Relaxed crystal structures

TaOI2 (C2/m), relaxed in r2SCAN+rVV10:
{"group": "C2/m", "cell": {"a": 15.444, "b": 3.864, "c": 7.461, "beta": 105.29}, "sites": [["Ta", "4i", -0.0005, 0, 0.2055], ["O", "4i", -0.0007, 0.5, 0.2126], ["I", "4i", 0.1546, 0, 0.0863], ["I", "4i", 0.1263, 0, 0.5679]]}

Ta2O5 (Cmmm), relaxed in r2SCAN+rVV10:
{"group": "Cmmm", "cell": {"a": 13.01, "b": 3.831, "c": 3.853}, "sites": [["Ta", "4g", 0.1458, 0, 0], ["O", "2a", 0, 0, 0], ["O", "4h", 0.1498, 0, 0.5], ["O", "4g", 0.3149, 0, 0]]}

Ta2O5 (C2/m), relaxed in r2SCAN+rVV10:
{"group": "C2/m", "cell": {"a": 12.981, "b": 3.83, "c": 3.869, "beta": 90.34}, "sites": [["Ta", "4i", 0.146, 0, 0.0264], ["O", "2a", 0, 0, 0], ["O", "4i", 0.1496, 0, 0.5079], ["O", "4i", 0.3149, 0, -0.0015]]}

TaO2I (Cmcm), relaxed in r2SCAN+rVV10:
{"group": "Cmcm", "cell": {"a": 3.853, "b": 22.185, "c": 3.89}, "sites": [["Ta", "4c", 0, 0.0593, 0.25], ["O", "4c", 0, 0.558, 0.25], ["O", "4c", 0, 0.9618, 0.25], ["I", "4c", 0, 0.1791, 0.25]]}

TaO2I (Imm2), relaxed in r2SCAN+rVV10:
{"group": "Imm2", "cell": {"a": 3.851, "b": 3.806, "c": 21.685}, "sites": [["Ta", "2a", 0, 0, 0.0628], ["Ta", "2b", 0, 0.5, 0.9361], ["O", "2b", 0, 0.5, 0.5637], ["O", "2a", 0, 0, 0.4311], ["O", "2b", 0, 0.5, 0.0353], ["O", "2a", 0, 0, 0.9672], ["I", "2a", 0, 0, 0.1863], ["I", "2a", 0, 0, 0.8315]]}

TaO2I (Cm), relaxed in r2SCAN+rVV10:
{"group": "Cm", "cell": {"a": 22.008, "b": 3.805, "c": 3.856, "beta": 100.02}, "sites": [["Ta", "2a", 0.0628, 0, 0.0848], ["Ta", "2a", 0.4361, 0, 0.9283], ["O", "2a", 0.0637, 0, 0.5723], ["O", "2a", 0.4312, 0, 0.4306], ["O", "2a", 0.5354, 0, 0.0393], ["O", "2a", 0.9673, 0, 0.9681], ["I", "2a", 0.1863, 0, 0.1872], ["I", "2a", 0.8315, 0, 0.832]]}

TlTaOI4 (C2/m), relaxed in r2SCAN+rVV10:
{"group": "C2/m", "cell": {"a": 14.52, "b": 3.897, "c": 8.22, "beta": 106.78}, "sites": [["Tl", "2a", 0, 0, 0], ["Ta", "2d", 0, 0.5, 0.5], ["O", "2c", 0, 0, 0.5], ["I", "4i", 0.1405, 0.5, 0.3328], ["I", "4i", 0.1438, 0.5, 0.8086]]}

TaO2I (Cmcm), relaxed in vdW-DF-cx:
{"group": "Cmcm", "cell": {"a": 3.852, "b": 20.85, "c": 3.782}, "sites": [["Ta", "4c", 0, 0.0669, 0.25], ["O", "4c", 0, 0.5743, 0.25], ["O", "4c", 0, 0.9682, 0.25], ["I", "4c", 0, 0.8244, 0.25]]}

TlTaO2I2 (P4/mmm), relaxed in r2SCAN+rVV10:
{"group": "P4/mmm", "cell": {"a": 3.901, "c": 9.93}, "sites": [["Ta", "1a", 0, 0, 0], ["O", "2f", 0, 0.5, 0], ["I", "2g", 0, 0, 0.2857], ["Tl", "1d", 0.5, 0.5, 0.5]]}

TlTaO2I2 (Amm2), relaxed in r2SCAN+rVV10:
{"group": "Amm2", "cell": {"a": 9.901, "b": 5.531, "c": 5.543}, "sites": [["Ta", "2a", 0, 0, 0.02], ["O", "4d", 0, 0.2514, 0.246], ["I", "4c", 0.2861, 0, -0.0086], ["Tl", "2b", 0.5, 0, 0.49]]}
